Relaxed structures from a DFT study of Ru(cymene)(chd) adsorbed on Ru(0001) precovered with 0.6 cymene per nm²

They can include metastable forms and reference structures, such as a clean host or a free molecule. Learned potentials proposed many of the starting structures, and made any amorphous part.

A slab (C26H36Ru101), relaxed in rev-vdW-DF2 with the first 50 atoms held:
163
Lattice="13.5531 0 0 -6.7765 11.7373 0 0 0 30" pbc="T T F"
Ru 0 1.565 6
Ru 2.711 1.565 6
Ru 5.421 1.565 6
Ru 8.132 1.565 6
Ru 10.842 1.565 6
Ru -1.355 3.912 6
Ru 1.355 3.912 6
Ru 4.066 3.912 6
Ru 6.777 3.912 6
Ru 9.487 3.912 6
Ru -2.711 6.26 6
Ru 0 6.26 6
Ru 2.711 6.26 6
Ru 5.421 6.26 6
Ru 8.132 6.26 6
Ru -4.066 8.607 6
Ru -1.355 8.607 6
Ru 1.355 8.607 6
Ru 4.066 8.607 6
Ru 6.776 8.607 6
Ru -5.421 10.955 6
Ru -2.711 10.955 6
Ru 0 10.955 6
Ru 2.711 10.955 6
Ru 5.421 10.955 6
Ru 1.355 0.782 8.138
Ru 4.066 0.782 8.138
Ru 6.777 0.782 8.138
Ru 9.487 0.782 8.138
Ru 12.198 0.782 8.138
Ru 0 3.13 8.138
Ru 2.711 3.13 8.138
Ru 5.421 3.13 8.138
Ru 8.132 3.13 8.138
Ru 10.843 3.13 8.138
Ru -1.355 5.477 8.138
Ru 1.355 5.477 8.138
Ru 4.066 5.477 8.138
Ru 6.777 5.477 8.138
Ru 9.487 5.477 8.138
Ru -2.711 7.825 8.138
Ru 0 7.825 8.138
Ru 2.711 7.825 8.138
Ru 5.421 7.825 8.138
Ru 8.132 7.825 8.138
Ru -4.066 10.172 8.138
Ru -1.355 10.172 8.138
Ru 1.355 10.172 8.138
Ru 4.066 10.172 8.138
Ru 6.777 10.172 8.138
Ru 0.003 1.558 10.284
Ru 2.705 1.569 10.267
Ru 5.413 1.57 10.278
Ru 8.132 1.566 10.279
Ru 10.84 1.565 10.26
Ru -1.361 3.916 10.276
Ru 1.364 3.915 10.287
Ru 4.066 3.915 10.289
Ru 6.777 3.907 10.283
Ru 9.489 3.914 10.268
Ru -2.711 6.257 10.27
Ru -0.001 6.264 10.262
Ru 2.711 6.27 10.275
Ru 5.417 6.266 10.277
Ru 8.132 6.262 10.262
Ru -4.068 8.605 10.289
Ru -1.357 8.607 10.278
Ru 1.351 8.611 10.271
Ru 4.064 8.605 10.254
Ru 6.768 8.609 10.278
Ru -5.421 10.955 10.29
Ru -2.718 10.957 10.279
Ru -0.005 10.957 10.269
Ru 2.707 10.953 10.272
Ru 5.42 10.952 10.266
Ru 6.817 0.79 12.322
Ru 9.493 0.813 12.33
Ru 12.168 0.805 12.318
Ru 8.143 3.119 12.34
Ru 10.827 3.127 12.334
Ru -0.039 3.152 12.328
Ru 5.474 3.156 12.34
Ru 6.812 5.442 12.328
Ru -1.357 5.49 12.335
Ru 1.328 5.496 12.323
Ru 4.078 5.475 12.338
Ru 9.501 5.472 12.333
Ru -2.7 7.821 12.344
Ru -0.029 7.803 12.333
Ru 8.177 7.816 12.336
Ru -4.064 10.109 12.344
Ru -1.341 10.132 12.322
Ru 1.311 10.198 12.329
Ru 6.786 10.171 12.345
Ru 1.329 0.767 12.383
Ru 4.081 0.772 12.383
Ru 2.712 3.163 12.388
Ru 2.681 7.822 12.403
Ru 4.057 10.199 12.36
Ru 5.472 7.777 12.461
H -0.311 3.253 14.25
C 5.403 9.305 14.369
C 4.405 7.078 14.473
C 4.094 9.934 14.499
C 2.813 0.115 14.566
C 4.095 0.815 14.629
C 4.002 2.273 14.567
H 6.788 5.351 14.634
C 3.075 7.669 14.565
C 5.598 7.884 14.599
C 2.929 9.086 14.625
H 6.271 9.949 14.608
H 6.256 0.632 14.696
C 1.523 0.811 14.665
H 4.924 2.847 14.74
C 2.727 2.994 14.67
H 1.387 10.626 14.748
H -3.96 10.767 14.741
H 4.482 6.017 14.753
H 7.731 7.743 14.771
H -1.398 10.808 14.753
H 0.674 0.205 14.98
C 1.498 2.248 14.961
H 2.786 4.038 14.978
H 2.274 7.054 14.986
H 4.045 10.929 14.953
C 5.358 0.122 15.103
C 0.196 2.962 15.239
H 0.839 8.98 15.204
C 1.688 9.677 15.239
H 12.422 1.226 15.27
H 0.96 5.007 15.328
C 6.838 7.432 15.366
C 6.918 5.926 15.578
C -0.86 2.084 15.908
C 0.361 4.31 15.938
H 7.903 5.642 15.975
H 11.772 2.667 16.056
H -0.626 4.778 16.069
H 5.45 0.114 16.2
H 6.144 5.576 16.283
H 1.898 9.933 16.296
Ru 2.854 1.497 16.436
H 6.975 9.245 16.608
C 6.921 8.152 16.724
H -0.511 1.713 16.883
H 0.835 4.194 16.924
H 7.817 7.825 17.273
H 6.037 7.919 17.34
H 4.545 3.289 17.819
H -4.521 10.84 17.816
C 2.772 0.049 18.018
C 4.027 2.344 18.019
H 5.839 1.191 18.125
H -2.052 10.891 18.107
C 1.943 1.179 18.331
C 2.627 2.433 18.331
H 0.86 1.119 18.461
H 2.093 3.376 18.465
C 4.881 1.265 18.665
C -2.633 11.648 18.658
H 5.141 1.568 19.697
H -2.743 11.253 19.685

A slab (C26H36Ru101), relaxed in rev-vdW-DF2 with the first 50 atoms held:
163
Lattice="13.5531 0 0 -6.7765 11.7373 0 0 0 30" pbc="T T F"
Ru 0 1.565 6
Ru 2.711 1.565 6
Ru 5.421 1.565 6
Ru 8.132 1.565 6
Ru 10.842 1.565 6
Ru -1.355 3.912 6
Ru 1.355 3.912 6
Ru 4.066 3.912 6
Ru 6.777 3.912 6
Ru 9.487 3.912 6
Ru -2.711 6.26 6
Ru 0 6.26 6
Ru 2.711 6.26 6
Ru 5.421 6.26 6
Ru 8.132 6.26 6
Ru -4.066 8.607 6
Ru -1.355 8.607 6
Ru 1.355 8.607 6
Ru 4.066 8.607 6
Ru 6.776 8.607 6
Ru -5.421 10.955 6
Ru -2.711 10.955 6
Ru 0 10.955 6
Ru 2.711 10.955 6
Ru 5.421 10.955 6
Ru 1.355 0.782 8.138
Ru 4.066 0.782 8.138
Ru 6.777 0.782 8.138
Ru 9.487 0.782 8.138
Ru 12.198 0.782 8.138
Ru 0 3.13 8.138
Ru 2.711 3.13 8.138
Ru 5.421 3.13 8.138
Ru 8.132 3.13 8.138
Ru 10.843 3.13 8.138
Ru -1.355 5.477 8.138
Ru 1.355 5.477 8.138
Ru 4.066 5.477 8.138
Ru 6.777 5.477 8.138
Ru 9.487 5.477 8.138
Ru -2.711 7.825 8.138
Ru 0 7.825 8.138
Ru 2.711 7.825 8.138
Ru 5.421 7.825 8.138
Ru 8.132 7.825 8.138
Ru -4.066 10.172 8.138
Ru -1.355 10.172 8.138
Ru 1.355 10.172 8.138
Ru 4.066 10.172 8.138
Ru 6.777 10.172 8.138
Ru 4.062 8.609 10.25
Ru 0.003 1.557 10.286
Ru 2.703 1.568 10.267
Ru 5.418 1.569 10.278
Ru 8.132 1.564 10.276
Ru 10.839 1.564 10.263
Ru -1.362 3.916 10.276
Ru 1.363 3.914 10.286
Ru 4.065 3.912 10.291
Ru 6.777 3.913 10.286
Ru 9.491 3.914 10.27
Ru -2.71 6.258 10.27
Ru -0.002 6.265 10.263
Ru 2.712 6.266 10.272
Ru 5.417 6.262 10.276
Ru 8.132 6.26 10.259
Ru -4.066 8.606 10.284
Ru -1.355 8.61 10.279
Ru 1.353 8.608 10.275
Ru 6.771 8.608 10.275
Ru -5.422 10.954 10.288
Ru -2.719 10.958 10.278
Ru -0.004 10.958 10.275
Ru 2.709 10.956 10.277
Ru 5.416 10.951 10.271
Ru 6.816 0.799 12.322
Ru 9.492 0.823 12.333
Ru 12.167 0.805 12.321
Ru 8.138 3.123 12.344
Ru 10.829 3.125 12.335
Ru -0.041 3.154 12.328
Ru 5.48 3.158 12.342
Ru 6.811 5.443 12.327
Ru -1.361 5.492 12.334
Ru 1.325 5.494 12.32
Ru 4.081 5.467 12.347
Ru 9.495 5.473 12.336
Ru -2.704 7.822 12.342
Ru -0.032 7.798 12.332
Ru 8.177 7.81 12.327
Ru -4.073 10.106 12.341
Ru -1.354 10.14 12.326
Ru 1.312 10.197 12.349
Ru 6.786 10.162 12.343
Ru 1.324 0.764 12.392
Ru 4.078 0.783 12.374
Ru 2.707 3.162 12.386
Ru 2.683 7.811 12.374
Ru 5.476 7.791 12.428
Ru 4.063 10.204 12.374
H -0.3 3.37 14.25
H 1.064 10.328 14.319
C 4.249 7.104 14.41
C 5.457 9.224 14.408
C 2.98 7.808 14.536
C 4.205 9.958 14.536
C 2.631 0.093 14.566
C 3.96 0.701 14.616
C 3.974 2.162 14.555
C 5.513 7.788 14.565
H -1.598 10.638 14.631
C 1.393 0.875 14.661
H 4.93 2.671 14.739
C 2.749 2.966 14.676
H 4.242 6.034 14.684
C 2.965 9.24 14.652
H 6.374 9.776 14.68
H -4.214 10.746 14.737
H 6.096 0.431 14.812
H 0.5 0.331 14.97
C 1.472 2.308 14.963
H 2.882 4.002 14.987
H 2.151 7.239 14.955
H 7.619 7.609 15.042
H 4.272 10.964 14.951
H 1.091 5.117 15.146
H 6.733 6.066 15.053
C -1.614 11.65 15.095
C 0.226 3.116 15.24
C 1.72 9.947 15.18
H 9.287 0.25 15.349
C 6.653 7.139 15.301
H 0.362 8.228 15.314
H 12.375 1.452 15.464
C 0.507 4.49 15.843
C -0.86 2.359 16.002
H -0.442 5.019 16.019
C 0.786 9.015 15.959
C 2.04 11.214 15.978
H 11.802 2.997 16.096
H -1.612 11.503 16.186
Ru 2.781 1.465 16.43
H 6.505 7.232 16.394
H -0.059 9.589 16.365
H 1.111 11.646 16.378
H 1.052 4.406 16.796
H 1.315 8.542 16.802
H 2.706 10.988 16.826
H -0.516 2.078 17.009
H 4.482 3.23 17.828
H -4.618 10.8 17.794
C 2.681 0.003 18.005
H 5.735 1.085 18.036
C 3.957 2.286 18.02
H -2.166 10.794 18.17
C 1.859 1.139 18.317
C 2.558 2.384 18.335
H 0.775 1.087 18.44
H 2.032 3.332 18.473
C 4.812 1.189 18.631
C -2.737 11.593 18.671
H 5.139 1.489 19.644
H -2.877 11.25 19.713

A slab (C26H36Ru101), relaxed in rev-vdW-DF2 with the first 50 atoms held:
163
Lattice="13.5531 0 0 -6.7765 11.7373 0 0 0 30" pbc="T T F"
Ru 0 1.565 6
Ru 2.711 1.565 6
Ru 5.421 1.565 6
Ru 8.132 1.565 6
Ru 10.842 1.565 6
Ru -1.355 3.912 6
Ru 1.355 3.912 6
Ru 4.066 3.912 6
Ru 6.777 3.912 6
Ru 9.487 3.912 6
Ru -2.711 6.26 6
Ru 0 6.26 6
Ru 2.711 6.26 6
Ru 5.421 6.26 6
Ru 8.132 6.26 6
Ru -4.066 8.607 6
Ru -1.355 8.607 6
Ru 1.355 8.607 6
Ru 4.066 8.607 6
Ru 6.776 8.607 6
Ru -5.421 10.955 6
Ru -2.711 10.955 6
Ru 0 10.955 6
Ru 2.711 10.955 6
Ru 5.421 10.955 6
Ru 1.355 0.782 8.138
Ru 4.066 0.782 8.138
Ru 6.777 0.782 8.138
Ru 9.487 0.782 8.138
Ru 12.198 0.782 8.138
Ru 0 3.13 8.138
Ru 2.711 3.13 8.138
Ru 5.421 3.13 8.138
Ru 8.132 3.13 8.138
Ru 10.843 3.13 8.138
Ru -1.355 5.477 8.138
Ru 1.355 5.477 8.138
Ru 4.066 5.477 8.138
Ru 6.777 5.477 8.138
Ru 9.487 5.477 8.138
Ru -2.711 7.825 8.138
Ru 0 7.825 8.138
Ru 2.711 7.825 8.138
Ru 5.421 7.825 8.138
Ru 8.132 7.825 8.138
Ru -4.066 10.172 8.138
Ru -1.355 10.172 8.138
Ru 1.355 10.172 8.138
Ru 4.066 10.172 8.138
Ru 6.777 10.172 8.138
Ru 4.062 8.61 10.25
Ru 0.004 1.557 10.288
Ru 2.702 1.568 10.267
Ru 5.418 1.569 10.278
Ru 8.131 1.565 10.276
Ru 10.839 1.565 10.263
Ru -1.362 3.917 10.276
Ru 1.363 3.915 10.284
Ru 4.065 3.913 10.29
Ru 6.778 3.914 10.286
Ru 9.491 3.914 10.269
Ru -2.71 6.258 10.27
Ru -0.002 6.265 10.262
Ru 2.712 6.266 10.27
Ru 5.417 6.263 10.276
Ru 8.132 6.26 10.259
Ru -4.066 8.607 10.284
Ru -1.354 8.61 10.28
Ru 1.354 8.608 10.277
Ru 6.772 8.609 10.275
Ru -5.421 10.955 10.289
Ru -2.719 10.958 10.278
Ru -0.004 10.958 10.274
Ru 2.709 10.957 10.275
Ru 5.416 10.951 10.273
Ru 6.814 0.799 12.322
Ru 9.493 0.825 12.332
Ru 12.168 0.805 12.322
Ru 8.138 3.125 12.343
Ru 10.829 3.126 12.335
Ru -0.041 3.156 12.328
Ru 5.479 3.16 12.342
Ru 6.81 5.444 12.328
Ru -1.361 5.494 12.333
Ru 1.325 5.496 12.319
Ru 4.079 5.469 12.344
Ru 9.495 5.473 12.336
Ru -2.703 7.823 12.343
Ru -0.03 7.801 12.333
Ru 8.179 7.81 12.326
Ru -4.071 10.107 12.341
Ru -1.353 10.139 12.326
Ru 1.312 10.199 12.349
Ru 6.788 10.161 12.345
Ru 1.324 0.766 12.396
Ru 4.077 0.783 12.374
Ru 2.708 3.164 12.383
Ru 2.685 7.814 12.371
Ru 5.478 7.795 12.429
Ru 4.064 10.207 12.378
H -0.298 3.379 14.249
H 1.08 10.343 14.325
C 4.219 7.126 14.41
C 5.496 9.205 14.41
C 3.98 2.19 14.542
C 2.971 7.867 14.527
C 4.268 9.976 14.545
C 2.645 0.115 14.581
C 3.972 0.728 14.617
C 5.505 7.768 14.565
C 1.406 0.894 14.674
H 4.934 2.704 14.722
C 2.752 2.992 14.662
H 4.178 6.056 14.682
C 3.006 9.304 14.651
H 6.43 9.727 14.684
H -1.583 10.668 14.655
H 6.11 0.464 14.8
H -4.195 10.77 14.758
H 0.515 0.349 14.987
C 1.48 2.329 14.965
H 2.884 4.029 14.97
H 6.675 6.008 15.041
H 2.126 7.328 14.955
H 4.366 10.983 14.951
H 1.097 5.136 15.142
H 7.602 7.528 15.052
C -1.597 11.686 15.101
H 9.378 0.347 15.165
C 0.23 3.134 15.239
C 1.784 10.047 15.181
C 6.623 7.081 15.301
H 12.387 1.464 15.473
H 0.425 8.353 15.511
C 0.502 4.513 15.834
C 2.126 11.373 15.862
C -0.85 2.374 16.008
H -0.45 5.042 15.99
H 11.81 3.009 16.104
C 0.898 9.171 16.077
H 7.983 0.115 16.229
H -1.587 11.561 16.195
Ru 2.804 1.514 16.43
H 6.471 7.164 16.394
H 0.09 9.779 16.507
H 2.796 11.214 16.723
H 1.031 4.438 16.796
H 1.483 8.741 16.906
H -0.501 2.097 17.013
H 4.544 3.291 17.76
H -4.608 10.891 17.863
C 2.706 0.092 18.041
H 5.779 1.143 18.022
C 4.01 2.359 17.984
H -2.148 10.869 18.189
C 1.903 1.246 18.337
C 2.617 2.483 18.314
H 2.105 3.44 18.434
H 0.82 1.212 18.476
C 4.858 1.269 18.615
C -2.703 11.68 18.689
H 5.19 1.589 19.621
H -2.828 11.354 19.738

A slab (C26H36Ru101), relaxed in rev-vdW-DF2 with the first 50 atoms held:
163
Lattice="13.5531 0 0 -6.7765 11.7373 0 0 0 30" pbc="T T F"
Ru 0 1.565 6
Ru 2.711 1.565 6
Ru 5.421 1.565 6
Ru 8.132 1.565 6
Ru 10.842 1.565 6
Ru -1.355 3.912 6
Ru 1.355 3.912 6
Ru 4.066 3.912 6
Ru 6.777 3.912 6
Ru 9.487 3.912 6
Ru -2.711 6.26 6
Ru 0 6.26 6
Ru 2.711 6.26 6
Ru 5.421 6.26 6
Ru 8.132 6.26 6
Ru -4.066 8.607 6
Ru -1.355 8.607 6
Ru 1.355 8.607 6
Ru 4.066 8.607 6
Ru 6.776 8.607 6
Ru -5.421 10.955 6
Ru -2.711 10.955 6
Ru 0 10.955 6
Ru 2.711 10.955 6
Ru 5.421 10.955 6
Ru 1.355 0.782 8.138
Ru 4.066 0.782 8.138
Ru 6.777 0.782 8.138
Ru 9.487 0.782 8.138
Ru 12.198 0.782 8.138
Ru 0 3.13 8.138
Ru 2.711 3.13 8.138
Ru 5.421 3.13 8.138
Ru 8.132 3.13 8.138
Ru 10.843 3.13 8.138
Ru -1.355 5.477 8.138
Ru 1.355 5.477 8.138
Ru 4.066 5.477 8.138
Ru 6.777 5.477 8.138
Ru 9.487 5.477 8.138
Ru -2.711 7.825 8.138
Ru 0 7.825 8.138
Ru 2.711 7.825 8.138
Ru 5.421 7.825 8.138
Ru 8.132 7.825 8.138
Ru -4.066 10.172 8.138
Ru -1.355 10.172 8.138
Ru 1.355 10.172 8.138
Ru 4.066 10.172 8.138
Ru 6.777 10.172 8.138
Ru 6.775 8.606 10.249
Ru -0.002 1.567 10.259
Ru 2.708 1.565 10.285
Ru 5.42 1.562 10.281
Ru 8.129 1.557 10.281
Ru 10.842 1.564 10.283
Ru -1.353 3.914 10.269
Ru 1.353 3.915 10.27
Ru 4.067 3.914 10.277
Ru 6.777 3.909 10.276
Ru 9.485 3.912 10.28
Ru -2.713 6.258 10.262
Ru 0.001 6.252 10.276
Ru 2.711 6.258 10.262
Ru 5.422 6.259 10.275
Ru 8.131 6.259 10.275
Ru -4.071 8.605 10.27
Ru -1.36 8.61 10.28
Ru 1.36 8.611 10.283
Ru 4.072 8.604 10.273
Ru -5.422 10.948 10.275
Ru 0.001 10.949 10.269
Ru -2.708 10.953 10.29
Ru 2.704 10.952 10.295
Ru 5.423 10.95 10.275
Ru 1.365 0.827 12.327
Ru 4.01 0.816 12.341
Ru 9.544 0.809 12.338
Ru 12.185 0.827 12.327
Ru 0.002 3.138 12.335
Ru 2.714 3.135 12.341
Ru 8.163 3.146 12.325
Ru 10.843 3.136 12.341
Ru 5.387 3.155 12.322
Ru 6.78 5.431 12.349
Ru -1.367 5.464 12.334
Ru 1.367 5.463 12.334
Ru 4.025 5.463 12.331
Ru 9.529 5.463 12.332
Ru -2.711 7.792 12.32
Ru 0.001 7.777 12.325
Ru 2.712 7.792 12.321
Ru -4.061 10.185 12.346
Ru 4.063 10.193 12.346
Ru 6.776 0.794 12.39
Ru 5.397 7.807 12.378
Ru 8.157 7.808 12.37
Ru -1.374 10.155 12.375
Ru 1.395 10.155 12.385
Ru 6.778 10.236 12.43
H -0.009 7.463 14.214
H 6.779 5.163 14.328
C 5.556 9.542 14.413
C 7.995 9.505 14.406
C 5.613 0.031 14.52
C 5.518 8.093 14.542
C 7.993 8.054 14.529
C 6.788 10.283 14.567
H 4.672 0.576 14.684
C 6.862 0.792 14.661
H 5.936 2.749 14.748
H 7.726 2.78 14.68
C 6.742 7.351 14.652
H -4.615 10.015 14.677
H 4.631 10.081 14.684
C -1.206 10.307 14.661
C 1.286 10.284 14.747
C 8.07 0 14.811
H 9.028 0.519 14.942
H 8.891 7.602 14.95
C 0.03 9.563 14.888
H -2.159 9.856 14.938
H 0.93 0.45 15.038
H 4.605 7.665 14.954
H 2.208 9.779 15.035
H 12.704 0.473 15.051
C 6.853 2.24 15.101
H 4.554 5.598 15.241
C 6.724 5.923 15.187
H 2.149 7.659 15.171
H -2.149 7.765 15.226
C 0.01 8.079 15.187
C 6.81 11.596 15.3
H 8.88 5.593 15.439
C 5.426 5.566 15.916
C -1.27 7.603 15.875
C 1.286 7.566 15.855
C 7.956 5.592 16.038
H -1.209 6.519 16.051
H 1.179 6.494 16.077
H 6.9 2.347 16.198
H 5.489 4.543 16.312
H 6.817 11.425 16.393
H 7.851 4.587 16.471
Ru -0.042 11.122 16.467
H 5.249 6.25 16.762
H -1.428 8.119 16.832
H 1.508 8.105 16.787
H 8.065 6.311 16.866
H 5.307 1.545 17.57
C 5.711 0.586 17.919
H -2.974 11.376 18.114
C 7.121 0.551 18.204
H 7.775 1.426 18.157
H 0.277 8.907 18.258
C -0.104 9.932 18.287
C 0.875 10.974 18.382
H 1.95 10.799 18.481
H -2.129 9.293 18.668
C -2.047 11.475 18.703
C -1.442 10.09 18.993
H 4.445 0.253 19.639
H -1.298 9.943 20.08

A slab (C26H36Ru101), relaxed in rev-vdW-DF2 with the first 50 atoms held:
163
Lattice="13.5531 0 0 -6.7765 11.7373 0 0 0 30" pbc="T T F"
Ru 0 1.565 6
Ru 2.711 1.565 6
Ru 5.421 1.565 6
Ru 8.132 1.565 6
Ru 10.842 1.565 6
Ru -1.355 3.912 6
Ru 1.355 3.912 6
Ru 4.066 3.912 6
Ru 6.777 3.912 6
Ru 9.487 3.912 6
Ru -2.711 6.26 6
Ru 0 6.26 6
Ru 2.711 6.26 6
Ru 5.421 6.26 6
Ru 8.132 6.26 6
Ru -4.066 8.607 6
Ru -1.355 8.607 6
Ru 1.355 8.607 6
Ru 4.066 8.607 6
Ru 6.776 8.607 6
Ru -5.421 10.955 6
Ru -2.711 10.955 6
Ru 0 10.955 6
Ru 2.711 10.955 6
Ru 5.421 10.955 6
Ru 1.355 0.782 8.138
Ru 4.066 0.782 8.138
Ru 6.777 0.782 8.138
Ru 9.487 0.782 8.138
Ru 12.198 0.782 8.138
Ru 0 3.13 8.138
Ru 2.711 3.13 8.138
Ru 5.421 3.13 8.138
Ru 8.132 3.13 8.138
Ru 10.843 3.13 8.138
Ru -1.355 5.477 8.138
Ru 1.355 5.477 8.138
Ru 4.066 5.477 8.138
Ru 6.777 5.477 8.138
Ru 9.487 5.477 8.138
Ru -2.711 7.825 8.138
Ru 0 7.825 8.138
Ru 2.711 7.825 8.138
Ru 5.421 7.825 8.138
Ru 8.132 7.825 8.138
Ru -4.066 10.172 8.138
Ru -1.355 10.172 8.138
Ru 1.355 10.172 8.138
Ru 4.066 10.172 8.138
Ru 6.777 10.172 8.138
Ru 5.419 6.262 10.247
Ru -0.002 1.566 10.275
Ru 2.708 1.565 10.276
Ru 5.42 1.565 10.284
Ru 8.133 1.568 10.279
Ru 10.845 1.567 10.273
Ru -1.357 3.909 10.273
Ru 1.351 3.916 10.269
Ru 4.069 3.912 10.274
Ru 6.773 3.913 10.275
Ru 9.486 3.913 10.265
Ru -2.713 6.257 10.279
Ru -0.002 6.26 10.273
Ru 2.706 6.259 10.277
Ru 8.13 6.263 10.275
Ru -4.067 8.608 10.285
Ru -1.358 8.606 10.277
Ru 1.349 8.611 10.285
Ru 4.066 8.611 10.279
Ru 6.777 8.604 10.276
Ru -5.423 10.957 10.277
Ru -2.713 10.956 10.274
Ru 0 10.957 10.277
Ru 2.71 10.956 10.273
Ru 5.416 10.957 10.269
Ru 1.355 0.782 12.342
Ru 4.062 0.789 12.341
Ru 6.782 0.784 12.342
Ru 9.489 0.779 12.343
Ru 12.197 0.781 12.342
Ru 0 3.131 12.342
Ru 2.682 3.104 12.331
Ru 8.164 3.099 12.331
Ru 10.847 3.127 12.34
Ru -1.353 5.477 12.343
Ru 1.315 5.453 12.331
Ru 9.53 5.466 12.331
Ru -2.709 7.818 12.342
Ru -0.025 7.824 12.337
Ru -4.073 10.172 12.341
Ru -1.355 10.172 12.34
Ru 1.344 10.194 12.337
Ru 4.067 10.219 12.332
Ru 6.784 10.208 12.333
Ru 5.423 3.081 12.356
Ru 4.035 5.456 12.354
Ru 6.818 5.454 12.406
Ru 2.668 7.85 12.366
Ru 8.176 7.847 12.354
Ru 5.424 7.86 12.362
H 2.308 8.056 14.203
C 5.513 4.781 14.393
C 6.737 6.893 14.409
C 4.25 5.492 14.503
C 6.783 5.455 14.549
C 5.493 7.636 14.519
C 4.235 6.932 14.589
H 5.491 3.711 14.668
H 7.654 7.445 14.681
H 3.41 4.932 14.915
H 5.563 8.639 14.94
H 7.995 3.719 15.005
H 8.882 5.266 15.053
C 2.981 7.649 15.068
H 1.62 5.927 15.177
H 3.807 9.678 15.248
C 7.915 4.786 15.282
C 2 6.741 15.817
C 3.265 8.934 15.852
H 1.128 7.328 16.136
H 2.313 9.396 16.153
H 7.747 4.842 16.374
H 2.477 6.303 16.709
H 3.848 8.716 16.762
H 4.393 3.979 16.979
H 5.095 6.384 16.983
H 7.804 7.365 17.02
C 4.981 4.373 17.812
C 5.383 5.736 17.813
H 8.201 8.883 17.862
C 7.904 7.834 18.009
H 5.81 8.277 18.232
H 5.645 1.451 18.447
H 3.939 1.937 18.355
H 8.716 7.318 18.545
H 1.521 5.364 18.789
H 2.711 7.609 18.756
C 6.591 7.743 18.805
C 4.873 2.082 18.917
C 5.291 3.525 18.911
C 6.144 6.298 18.892
C 2.138 5.716 19.619
Ru 4.247 5.387 19.668
C 2.785 6.999 19.664
H 4.721 1.717 19.942
C 6.005 4.095 20.001
C 6.454 5.453 19.983
H 6.92 9.507 20.024
C 6.729 8.432 20.163
C 2.465 4.871 20.726
H 7.574 8.024 20.738
H 2.122 3.834 20.779
H 6.984 5.848 20.849
H 5.815 8.315 20.762
H 6.2 3.484 20.885
H 3.475 8.649 20.863
C 2.788 7.793 20.96
H 1.785 8.227 21.133
C 3.385 5.459 21.659
C 3.202 6.89 22.134
H 3.814 4.781 22.406
H 4.148 7.24 22.578
H 2.45 6.927 22.946
